Relaxed crystal structures

Mn3TaO6 (P1), relaxed in r2SCAN+U:
{"group": "P1", "cell": {"a": 5.15, "b": 5.225, "c": 5.595, "alpha": 116.8, "beta": 90.12, "gamma": 117.93}, "sites": [["Mn", "1a", 0, 0, 0], ["Mn", "1a", 0.2111, 0.4346, 0.6331], ["Mn", "1a", 0.7184, 0.4519, 0.1662], ["Ta", "1a", 0.5144, 0.0326, 0.5449], ["O", "1a", 0.1439, 0.5861, 0.3787], ["O", "1a", 0.3098, 0.2544, 0.8242], ["O", "1a", 0.4013, 0.227, 0.3595], ["O", "1a", 0.6045, 0.9433, 0.8324], ["O", "1a", 0.768, 0.9262, 0.3252], ["O", "1a", 0.9103, 0.5043, 0.8116]]}
